Relaxed structures from a DFT study of Ru substituting for Al at the Σ7 (321)[-111] symmetric tilt grain boundary in CsCl-type RuAl

They can include metastable forms and reference structures, such as a clean host or a free molecule. Learned potentials proposed many of the starting structures, and made any amorphous part.

A periodic cell (Al89Ru91), relaxed in r2SCAN with the first 24 atoms held:
180
Lattice="8.6113 -6.4441 0 6.889 6.4441 0 0 0 24.3946" pbc="T T T"
Ru 3.424 -1.049 1.202
Ru 8.591 -1.049 1.202
Ru 13.757 -1.049 1.202
Al 6.037 -1.088 1.291
Al 11.203 -1.088 1.291
Al 7.759 5.356 1.291
Al 5.936 -0.895 22.916
Al 11.103 -0.895 22.916
Al 7.659 5.549 22.916
Ru 3.324 -0.909 22.984
Ru 8.491 -0.909 22.984
Ru 13.658 -0.909 22.984
Al 4.276 -3.051 24.081
Al 9.443 -3.051 24.081
Al 5.999 3.393 24.081
Ru 6.864 -3.088 24.207
Ru 12.03 -3.088 24.207
Ru 8.586 3.356 24.207
Al 7.646 -5.486 24.324
Al 4.201 0.958 24.324
Al 9.368 0.958 24.324
Ru 1.652 1.001 24.379
Ru 6.818 1.001 24.379
Ru 11.985 1.001 24.379
Ru 8.754 -5.132 2.074
Ru 5.311 1.311 2.074
Ru 10.477 1.311 2.075
Al 2.76 1.308 2.182
Al 7.927 1.307 2.183
Al 13.093 1.308 2.182
Ru 5.094 -2.881 2.705
Ru 10.262 -2.881 2.704
Ru 6.817 3.562 2.704
Al 7.683 -2.849 2.759
Al 4.239 3.595 2.758
Al 9.405 3.595 2.758
Ru 1.736 -0.546 3.619
Al 4.331 -0.547 3.632
Ru 6.902 -0.546 3.621
Al 9.497 -0.547 3.633
Ru 12.07 -0.545 3.62
Al 14.664 -0.547 3.631
Ru 6.955 -4.662 4.458
Al 9.546 -4.674 4.482
Ru 3.511 1.781 4.457
Al 6.101 1.769 4.482
Ru 8.678 1.782 4.458
Al 11.269 1.77 4.483
Ru 3.448 -2.384 5.176
Al 6.015 -2.389 5.161
Ru 8.614 -2.383 5.177
Al 11.18 -2.39 5.156
Ru 5.17 4.062 5.175
Al 7.736 4.054 5.156
Al 2.613 -0.078 6.005
Ru 5.198 -0.079 6.011
Al 7.78 -0.08 6.009
Ru 10.365 -0.077 6.01
Al 12.949 -0.076 6.01
Ru 6.92 6.365 6.008
Ru 10.389 -4.214 6.845
Ru 6.946 2.23 6.844
Ru 12.111 2.231 6.847
Al 7.818 -4.214 6.855
Al 4.375 2.232 6.851
Al 9.541 2.232 6.855
Al 4.313 -1.921 7.561
Ru 6.902 -1.933 7.574
Al 9.479 -1.915 7.557
Ru 12.066 -1.93 7.56
Al 6.034 4.528 7.559
Ru 8.624 4.514 7.565
Al 0.887 0.37 8.39
Ru 3.483 0.381 8.39
Al 6.061 0.369 8.395
Ru 8.649 0.387 8.395
Al 11.224 0.373 8.399
Ru 13.814 0.387 8.399
Al 6.146 -3.731 9.25
Al 11.32 -3.733 9.237
Al 7.871 2.715 9.243
Ru 8.721 -3.732 9.268
Ru 5.277 2.703 9.264
Ru 10.435 2.708 9.277
Al 2.519 -1.478 9.892
Al 7.695 -1.475 9.907
Al 12.854 -1.49 9.88
Ru 5.135 -1.492 9.972
Ru 10.296 -1.496 9.97
Ru 6.847 4.954 9.979
Al 7.841 -5.506 10.711
Al 4.396 0.907 10.702
Al 9.551 0.909 10.711
Ru 1.828 0.931 10.775
Ru 6.997 0.935 10.786
Ru 12.161 0.922 10.793
Al 9.492 -3.362 11.914
Ru 3.475 3.072 11.943
Al 6.052 3.1 11.898
Al 11.208 3.088 11.879
Ru 6.896 -3.338 12.032
Ru 8.618 3.123 12.027
Al 11.236 -0.953 12.127
Al 6.095 -0.926 12.125
Ru 13.777 -0.939 12.138
Al 7.793 5.522 12.129
Ru 3.472 -0.962 12.153
Ru 8.655 -0.958 12.187
Ru 1.759 1.056 13.396
Ru 6.89 1.076 13.422
Ru 12.089 1.092 13.403
Al 7.774 -5.387 13.486
Al 4.311 1.069 13.482
Al 9.454 1.095 13.471
Ru 12.697 -1.423 14.28
Ru 5.023 -1.335 14.272
Ru 10.197 -1.324 14.312
Ru 6.792 5.107 14.293
Al 2.433 -1.314 14.37
Al 7.549 -1.313 14.363
Ru 8.686 -3.553 14.902
Ru 5.227 2.874 14.93
Ru 10.419 2.866 14.899
Al 6.109 -3.598 14.97
Al 11.257 -3.615 14.956
Al 7.833 2.85 14.968
Al 0.837 0.54 15.825
Al 6.013 0.506 15.842
Ru 8.611 0.531 15.806
Al 11.177 0.549 15.834
Ru 13.736 0.496 15.779
Ru 3.441 0.55 15.817
Al 4.242 -1.771 16.684
Ru 6.831 -1.789 16.66
Al 9.39 -1.772 16.712
Ru 11.993 -1.78 16.704
Al 5.975 4.679 16.68
Ru 8.564 4.665 16.655
Al 7.769 -4.055 17.361
Ru 10.341 -4.045 17.378
Al 4.318 2.376 17.386
Ru 6.878 2.382 17.363
Al 9.483 2.388 17.362
Ru 12.057 2.377 17.373
Ru 8.575 -6.352 18.195
Al 2.552 0.086 18.207
Ru 5.136 0.077 18.216
Al 7.723 0.084 18.205
Ru 10.311 0.073 18.21
Al 12.893 0.091 18.218
Ru 3.385 -2.227 19.049
Ru 5.104 4.221 19.044
Al 7.679 4.219 19.046
Al 5.952 -2.23 19.055
Ru 8.546 -2.226 19.061
Al 11.111 -2.233 19.095
Ru 6.873 -4.504 19.773
Al 9.46 -4.52 19.764
Ru 3.427 1.933 19.781
Al 6.018 1.928 19.759
Ru 8.594 1.937 19.767
Al 11.183 1.925 19.762
Ru 1.675 -0.377 20.591
Al 4.269 -0.363 20.597
Ru 6.845 -0.377 20.595
Al 9.437 -0.358 20.598
Ru 12.013 -0.375 20.601
Al 14.604 -0.36 20.59
Al 9.345 3.74 21.449
Ru 5.055 -2.693 21.476
Al 7.621 -2.706 21.458
Ru 10.219 -2.695 21.483
Al 4.18 3.739 21.453
Ru 6.775 3.754 21.466
Al 2.626 1.487 22.099
Al 7.794 1.492 22.095
Al 12.961 1.491 22.098
Ru 8.636 -4.945 22.178
Ru 5.193 1.501 22.177
Ru 10.357 1.503 22.179

A periodic cell (Al89Ru91), relaxed in r2SCAN with the first 24 atoms held:
180
Lattice="8.6113 -6.4441 0 6.889 6.4441 0 0 0 24.3946" pbc="T T T"
Ru 3.424 -1.049 1.202
Ru 8.591 -1.049 1.202
Ru 13.757 -1.049 1.202
Al 6.037 -1.088 1.291
Al 11.203 -1.088 1.291
Al 7.759 5.356 1.291
Al 5.936 -0.895 22.916
Al 11.103 -0.895 22.916
Al 7.659 5.549 22.916
Ru 3.324 -0.909 22.984
Ru 8.491 -0.909 22.984
Ru 13.658 -0.909 22.984
Al 4.276 -3.051 24.081
Al 9.443 -3.051 24.081
Al 5.999 3.393 24.081
Ru 6.864 -3.088 24.207
Ru 12.03 -3.088 24.207
Ru 8.586 3.356 24.207
Al 7.646 -5.486 24.324
Al 4.201 0.958 24.324
Al 9.368 0.958 24.324
Ru 1.652 1.001 24.379
Ru 6.818 1.001 24.379
Ru 11.985 1.001 24.379
Ru 8.753 -5.138 2.077
Ru 5.309 1.307 2.077
Ru 10.476 1.307 2.077
Al 2.758 1.301 2.184
Al 7.925 1.302 2.184
Al 13.092 1.303 2.184
Ru 5.095 -2.886 2.705
Ru 10.261 -2.887 2.702
Ru 6.816 3.558 2.704
Al 7.683 -2.854 2.758
Al 4.238 3.59 2.758
Al 9.405 3.591 2.759
Ru 1.734 -0.553 3.622
Al 4.329 -0.555 3.633
Ru 6.901 -0.552 3.622
Al 9.495 -0.554 3.633
Ru 12.067 -0.551 3.621
Al 14.662 -0.554 3.632
Ru 6.954 -4.67 4.461
Al 9.544 -4.681 4.484
Ru 3.51 1.773 4.459
Al 6.1 1.761 4.485
Ru 8.678 1.773 4.461
Al 11.268 1.763 4.487
Ru 3.446 -2.392 5.18
Al 6.014 -2.399 5.164
Ru 8.613 -2.391 5.177
Al 11.178 -2.399 5.156
Al 7.735 4.046 5.16
Ru 5.168 4.053 5.176
Al 2.61 -0.088 6.009
Ru 5.196 -0.09 6.013
Al 7.777 -0.091 6.012
Ru 10.361 -0.088 6.011
Al 12.944 -0.087 6.008
Ru 6.917 6.357 6.01
Ru 10.387 -4.224 6.848
Ru 6.947 2.218 6.848
Al 7.818 -4.22 6.859
Al 4.373 2.22 6.852
Al 9.542 2.222 6.859
Ru 12.111 2.219 6.854
Al 4.311 -1.932 7.566
Ru 6.901 -1.945 7.58
Al 9.474 -1.931 7.561
Ru 12.063 -1.943 7.564
Al 6.031 4.513 7.556
Ru 8.622 4.5 7.571
Al 0.887 0.358 8.391
Ru 3.477 0.37 8.393
Al 6.054 0.353 8.396
Ru 8.646 0.372 8.397
Al 11.218 0.354 8.396
Ru 13.812 0.373 8.393
Al 11.317 -3.748 9.245
Ru 8.717 -3.753 9.283
Al 6.148 -3.742 9.258
Ru 5.275 2.688 9.262
Al 7.873 2.702 9.25
Ru 10.44 2.692 9.281
Al 2.525 -1.488 9.9
Al 7.696 -1.49 9.913
Al 12.858 -1.496 9.887
Ru 5.129 -1.507 9.986
Ru 10.294 -1.512 9.973
Ru 6.85 4.941 9.964
Al 7.814 -5.55 10.716
Al 4.38 0.893 10.701
Al 9.549 0.891 10.716
Ru 1.804 0.913 10.784
Ru 6.994 0.913 10.779
Ru 12.15 0.911 10.782
Al 9.488 -3.374 11.95
Ru 3.477 3.062 11.93
Al 6.062 3.059 11.878
Al 11.216 3.061 11.93
Ru 6.899 -3.361 12.042
Ru 8.629 3.1 12.013
Al 11.276 -0.979 12.122
Al 6.118 -0.949 12.13
Al 7.813 5.48 12.114
Ru 3.484 -0.976 12.178
Ru 8.677 -0.971 12.202
Ru 13.809 -1.001 12.166
Ru 12.069 1.024 13.4
Ru 1.779 1.051 13.406
Ru 6.905 1.064 13.416
Al 7.748 -5.395 13.486
Al 4.33 1.094 13.478
Al 9.465 1.099 13.475
Ru 5.012 -1.305 14.279
Ru 10.213 -1.338 14.295
Ru 6.753 5.084 14.269
Al 2.409 -1.322 14.378
Al 7.568 -1.324 14.374
Al 12.767 -1.278 14.402
Ru 11.29 -3.497 14.8
Al 6.063 -3.599 14.948
Ru 8.639 -3.586 14.893
Ru 5.214 2.896 14.944
Ru 10.399 2.876 14.909
Al 7.84 2.84 14.977
Al 0.831 0.536 15.815
Al 6.014 0.534 15.832
Ru 8.605 0.531 15.816
Ru 3.432 0.553 15.816
Al 11.174 0.563 15.836
Ru 13.76 0.556 15.831
Al 4.238 -1.779 16.689
Ru 6.823 -1.786 16.652
Al 9.393 -1.778 16.686
Ru 12.002 -1.75 16.704
Al 5.976 4.704 16.698
Ru 8.559 4.67 16.662
Ru 10.35 -4.046 17.306
Al 7.766 -4.048 17.362
Al 4.303 2.399 17.374
Ru 6.866 2.392 17.369
Al 9.476 2.389 17.364
Ru 12.048 2.39 17.385
Ru 8.597 -6.34 18.212
Al 2.556 0.091 18.205
Ru 5.131 0.085 18.2
Al 7.716 0.085 18.207
Ru 10.311 0.08 18.207
Al 12.908 0.116 18.236
Ru 8.555 -2.225 19.048
Ru 5.108 4.233 19.047
Al 7.676 4.222 19.048
Ru 3.383 -2.222 19.053
Al 5.954 -2.218 19.051
Al 11.118 -2.229 19.061
Ru 6.875 -4.489 19.779
Al 9.463 -4.51 19.765
Ru 3.417 1.941 19.768
Al 6.011 1.93 19.763
Ru 8.59 1.941 19.768
Al 11.181 1.929 19.766
Ru 1.679 -0.374 20.593
Al 4.27 -0.354 20.592
Ru 6.844 -0.374 20.592
Al 9.436 -0.355 20.592
Ru 12.011 -0.373 20.601
Al 14.605 -0.351 20.595
Al 4.18 3.741 21.446
Ru 5.053 -2.688 21.472
Al 7.625 -2.699 21.456
Ru 10.222 -2.688 21.471
Al 9.344 3.741 21.45
Ru 6.774 3.757 21.468
Al 2.626 1.494 22.097
Al 7.79 1.494 22.096
Al 12.96 1.495 22.099
Ru 8.637 -4.94 22.18
Ru 5.187 1.504 22.177
Ru 10.354 1.505 22.178

A periodic cell (Al89Ru91, net moment 1.4 μB), relaxed in r2SCAN with the first 24 atoms held:
180
Lattice="8.6113 -6.4441 0 6.889 6.4441 0 0 0 24.3946" pbc="T T T"
Ru 3.424 -1.049 1.202
Ru 8.591 -1.049 1.202
Ru 13.757 -1.049 1.202
Al 6.037 -1.088 1.291
Al 11.203 -1.088 1.291
Al 7.759 5.356 1.291
Al 5.936 -0.895 22.916
Al 11.103 -0.895 22.916
Al 7.659 5.549 22.916
Ru 3.324 -0.909 22.984
Ru 8.491 -0.909 22.984
Ru 13.658 -0.909 22.984
Al 4.276 -3.051 24.081
Al 9.443 -3.051 24.081
Al 5.999 3.393 24.081
Ru 6.864 -3.088 24.207
Ru 12.03 -3.088 24.207
Ru 8.586 3.356 24.207
Al 7.646 -5.486 24.324
Al 4.201 0.958 24.324
Al 9.368 0.958 24.324
Ru 1.652 1.001 24.379
Ru 6.818 1.001 24.379
Ru 11.985 1.001 24.379
Ru 8.754 -5.127 2.075
Ru 5.311 1.32 2.074
Ru 10.476 1.318 2.074
Al 2.759 1.312 2.184
Al 7.926 1.314 2.183
Al 13.092 1.312 2.182
Ru 5.091 -2.875 2.708
Ru 10.257 -2.876 2.71
Ru 6.812 3.569 2.71
Al 7.679 -2.843 2.763
Al 4.234 3.6 2.764
Al 9.401 3.6 2.763
Ru 1.732 -0.539 3.623
Al 4.327 -0.537 3.634
Ru 6.898 -0.536 3.621
Al 9.493 -0.537 3.633
Ru 12.065 -0.539 3.623
Al 14.66 -0.54 3.636
Ru 6.948 -4.654 4.458
Al 9.539 -4.667 4.486
Ru 3.502 1.79 4.462
Al 6.094 1.779 4.489
Ru 8.671 1.791 4.462
Al 11.26 1.778 4.484
Ru 3.442 -2.372 5.18
Al 6.01 -2.379 5.162
Ru 8.611 -2.372 5.176
Al 11.175 -2.382 5.167
Ru 5.163 4.071 5.181
Al 7.731 4.064 5.168
Al 2.608 -0.066 6.015
Ru 5.191 -0.069 6.016
Al 7.774 -0.068 6.012
Ru 10.358 -0.066 6.013
Al 12.943 -0.064 6.012
Ru 6.915 6.376 6.014
Al 7.808 -4.202 6.847
Ru 12.103 2.242 6.848
Ru 10.375 -4.203 6.854
Al 4.364 2.244 6.862
Ru 6.936 2.24 6.855
Al 9.533 2.248 6.861
Al 4.304 -1.906 7.562
Ru 6.901 -1.925 7.572
Al 9.475 -1.909 7.561
Ru 12.062 -1.909 7.575
Al 6.029 4.542 7.56
Ru 8.617 4.529 7.58
Al 0.88 0.387 8.403
Ru 3.465 0.399 8.413
Al 6.044 0.379 8.396
Ru 8.649 0.395 8.399
Al 11.22 0.386 8.4
Ru 13.813 0.406 8.405
Al 6.139 -3.719 9.237
Al 11.322 -3.708 9.226
Al 7.872 2.727 9.248
Ru 8.717 -3.701 9.31
Ru 5.275 2.732 9.285
Ru 10.438 2.717 9.286
Al 2.514 -1.476 9.911
Al 7.668 -1.451 9.893
Al 12.84 -1.452 9.898
Ru 5.118 -1.492 9.973
Ru 10.271 -1.504 9.991
Ru 6.843 4.961 9.976
Al 7.817 -5.519 10.721
Al 4.384 0.931 10.707
Al 9.54 0.931 10.722
Ru 1.804 0.995 10.795
Ru 6.98 0.952 10.782
Ru 12.141 0.967 10.804
Ru 9.4 -3.429 12.035
Ru 6.887 -3.323 12.042
Ru 3.426 3.074 12.023
Al 6.043 3.081 11.972
Al 11.163 3.118 11.995
Ru 3.454 -0.907 12.146
Al 6.065 -0.91 12.123
Ru 8.629 -0.937 12.14
Al 11.249 -0.947 12.131
Ru 8.6 3.099 12.059
Al 7.819 5.521 12.124
Ru 13.805 -0.963 12.155
Ru 6.941 1.043 13.411
Ru 1.783 1.087 13.392
Ru 12.106 1.055 13.399
Al 7.79 -5.392 13.484
Al 9.501 1.037 13.492
Al 4.355 1.051 13.497
Al 2.443 -1.355 14.35
Ru 5.053 -1.371 14.277
Ru 10.2 -1.379 14.272
Ru 6.772 5.084 14.272
Al 7.599 -1.319 14.362
Al 12.76 -1.323 14.37
Ru 8.696 -3.571 14.895
Ru 10.414 2.846 14.912
Ru 5.254 2.867 14.912
Al 6.109 -3.614 14.98
Al 11.289 -3.602 14.995
Al 7.84 2.828 14.969
Al 0.848 0.526 15.816
Ru 3.433 0.526 15.803
Al 6.009 0.518 15.824
Ru 8.611 0.524 15.826
Al 11.181 0.52 15.825
Ru 13.78 0.532 15.813
Ru 8.561 4.657 16.647
Al 4.249 -1.781 16.68
Ru 6.847 -1.796 16.656
Al 9.419 -1.782 16.688
Ru 12.008 -1.783 16.661
Al 5.973 4.668 16.685
Al 7.76 -4.068 17.375
Ru 10.328 -4.074 17.375
Al 4.319 2.377 17.361
Ru 6.885 2.37 17.372
Al 9.485 2.382 17.364
Ru 12.051 2.37 17.378
Ru 8.59 -6.37 18.209
Al 2.562 0.073 18.203
Ru 5.143 0.071 18.207
Al 7.727 0.072 18.211
Ru 10.31 0.076 18.213
Al 12.898 0.077 18.209
Ru 3.392 -2.23 19.047
Al 5.963 -2.236 19.048
Al 11.127 -2.238 19.05
Ru 5.112 4.212 19.049
Al 7.684 4.207 19.044
Ru 8.559 -2.232 19.053
Ru 6.877 -4.512 19.775
Al 9.467 -4.525 19.765
Ru 3.433 1.931 19.771
Al 6.022 1.92 19.762
Ru 8.599 1.932 19.771
Al 11.188 1.921 19.766
Ru 1.682 -0.385 20.591
Al 4.273 -0.365 20.595
Ru 6.847 -0.383 20.594
Al 9.439 -0.366 20.597
Ru 12.015 -0.385 20.593
Al 14.607 -0.366 20.593
Ru 5.059 -2.695 21.471
Al 7.628 -2.707 21.453
Ru 10.226 -2.696 21.472
Al 4.184 3.736 21.452
Ru 6.782 3.749 21.47
Al 9.351 3.736 21.451
Al 2.628 1.486 22.094
Al 7.795 1.488 22.095
Al 12.961 1.487 22.096
Ru 8.637 -4.947 22.177
Ru 5.194 1.499 22.177
Ru 10.359 1.498 22.177

A periodic cell (Al89Ru91, net moment 1.9 μB), relaxed in r2SCAN with the first 24 atoms held:
180
Lattice="8.6113 -6.4441 0 6.889 6.4441 0 0 0 24.3946" pbc="T T T"
Ru 3.424 -1.049 1.202
Ru 8.591 -1.049 1.202
Ru 13.757 -1.049 1.202
Al 6.037 -1.088 1.291
Al 11.203 -1.088 1.291
Al 7.759 5.356 1.291
Al 5.936 -0.895 22.916
Al 11.103 -0.895 22.916
Al 7.659 5.549 22.916
Ru 3.324 -0.909 22.984
Ru 8.491 -0.909 22.984
Ru 13.658 -0.909 22.984
Al 4.276 -3.051 24.081
Al 9.443 -3.051 24.081
Al 5.999 3.393 24.081
Ru 6.864 -3.088 24.207
Ru 12.03 -3.088 24.207
Ru 8.586 3.356 24.207
Al 7.646 -5.486 24.324
Al 4.201 0.958 24.324
Al 9.368 0.958 24.324
Ru 1.652 1.001 24.379
Ru 6.818 1.001 24.379
Ru 11.985 1.001 24.379
Ru 8.762 -5.125 2.074
Ru 5.318 1.318 2.073
Ru 10.484 1.317 2.074
Al 2.766 1.315 2.181
Al 7.933 1.313 2.186
Al 13.1 1.316 2.183
Ru 5.097 -2.876 2.708
Ru 10.267 -2.874 2.71
Ru 6.821 3.568 2.71
Al 7.687 -2.842 2.766
Al 4.242 3.599 2.757
Al 9.409 3.599 2.765
Ru 1.742 -0.536 3.618
Al 4.337 -0.538 3.637
Ru 6.906 -0.538 3.624
Al 9.501 -0.539 3.636
Ru 12.074 -0.538 3.62
Al 14.671 -0.534 3.632
Ru 6.963 -4.651 4.461
Al 9.559 -4.658 4.486
Ru 3.518 1.792 4.458
Al 6.109 1.776 4.489
Ru 8.683 1.79 4.466
Al 11.275 1.779 4.486
Ru 3.456 -2.374 5.177
Al 6.023 -2.375 5.166
Ru 8.627 -2.375 5.184
Al 11.191 -2.383 5.17
Ru 5.18 4.073 5.166
Al 7.749 4.067 5.168
Al 2.627 -0.068 6.004
Ru 5.2 -0.061 6.024
Al 7.792 -0.07 6.013
Ru 10.378 -0.067 6.017
Al 12.961 -0.066 6.007
Ru 6.94 6.392 6.006
Al 4.383 2.243 6.846
Ru 12.125 2.24 6.848
Al 7.839 -4.196 6.863
Ru 10.414 -4.217 6.869
Ru 6.95 2.244 6.857
Al 9.55 2.246 6.863
Al 4.327 -1.901 7.544
Al 6.068 4.572 7.513
Ru 6.917 -1.924 7.58
Al 9.498 -1.913 7.561
Ru 12.098 -1.922 7.574
Ru 8.653 4.544 7.58
Al 0.907 0.376 8.413
Al 6.088 0.373 8.393
Ru 8.67 0.391 8.412
Al 11.243 0.385 8.396
Ru 13.835 0.4 8.395
Ru 3.524 0.415 8.481
Al 6.186 -3.731 9.241
Al 7.928 2.724 9.226
Ru 5.333 2.762 9.238
Ru 8.752 -3.735 9.3
Al 11.347 -3.699 9.271
Ru 10.481 2.743 9.28
Al 2.514 -1.468 9.922
Al 7.7 -1.484 9.898
Al 12.851 -1.432 9.892
Ru 5.127 -1.48 9.953
Ru 10.308 -1.48 9.973
Ru 6.829 4.928 9.968
Al 7.824 -5.521 10.72
Al 9.606 0.942 10.712
Ru 1.836 0.972 10.823
Ru 4.463 1.008 10.823
Ru 7.021 0.966 10.765
Ru 12.172 0.967 10.794
Al 9.464 -3.338 12.018
Ru 8.606 3.081 12.031
Al 11.202 3.092 11.986
Ru 6.891 -3.327 12.054
Ru 13.799 -0.964 12.15
Al 6.085 -0.919 12.102
Ru 8.632 -0.922 12.135
Al 11.248 -0.898 12.12
Al 6.024 3.077 12.074
Al 7.811 5.49 12.12
Ru 3.477 -0.966 12.171
Ru 3.414 3.126 12.156
Ru 1.723 1.02 13.423
Ru 6.892 1.032 13.421
Ru 12.073 1.051 13.415
Al 7.734 -5.391 13.492
Al 4.292 1.062 13.502
Al 9.461 1.058 13.494
Ru 10.191 -1.358 14.257
Ru 5.023 -1.349 14.255
Al 7.58 -1.338 14.348
Ru 6.744 5.095 14.273
Al 2.399 -1.336 14.377
Al 12.736 -1.331 14.363
Ru 8.664 -3.592 14.907
Ru 5.211 2.862 14.924
Ru 10.382 2.857 14.908
Al 6.084 -3.605 14.966
Al 11.247 -3.609 14.956
Al 7.797 2.833 14.966
Al 0.814 0.52 15.839
Ru 3.409 0.527 15.82
Al 5.981 0.525 15.829
Ru 8.574 0.53 15.814
Al 11.146 0.52 15.824
Ru 13.744 0.528 15.82
Ru 6.817 -1.789 16.648
Al 4.227 -1.781 16.674
Al 9.392 -1.777 16.67
Ru 11.98 -1.792 16.657
Ru 8.537 4.65 16.662
Al 5.946 4.666 16.682
Al 7.745 -4.064 17.36
Ru 10.313 -4.07 17.374
Al 4.3 2.378 17.364
Ru 6.867 2.373 17.379
Al 9.469 2.377 17.359
Ru 12.034 2.371 17.373
Ru 8.566 -6.371 18.215
Al 2.54 0.074 18.21
Ru 5.122 0.072 18.21
Al 7.708 0.072 18.206
Ru 10.29 0.072 18.208
Al 12.874 0.072 18.209
Ru 3.377 -2.233 19.046
Al 5.948 -2.237 19.044
Ru 8.544 -2.232 19.045
Ru 5.099 4.211 19.049
Al 11.113 -2.236 19.051
Al 7.669 4.208 19.053
Ru 6.866 -4.513 19.77
Al 9.455 -4.522 19.762
Ru 3.421 1.932 19.771
Al 6.009 1.919 19.764
Ru 8.588 1.931 19.77
Al 11.177 1.92 19.762
Ru 1.671 -0.383 20.594
Al 4.263 -0.366 20.595
Ru 6.838 -0.385 20.591
Al 9.43 -0.367 20.594
Ru 12.004 -0.383 20.593
Al 14.596 -0.366 20.598
Al 7.621 -2.707 21.449
Ru 5.052 -2.694 21.469
Ru 10.218 -2.695 21.471
Al 4.176 3.737 21.452
Ru 6.775 3.749 21.472
Al 9.344 3.737 21.45
Al 2.623 1.487 22.095
Al 7.789 1.486 22.094
Al 12.956 1.488 22.095
Ru 8.632 -4.945 22.176
Ru 5.188 1.498 22.177
Ru 10.355 1.499 22.176
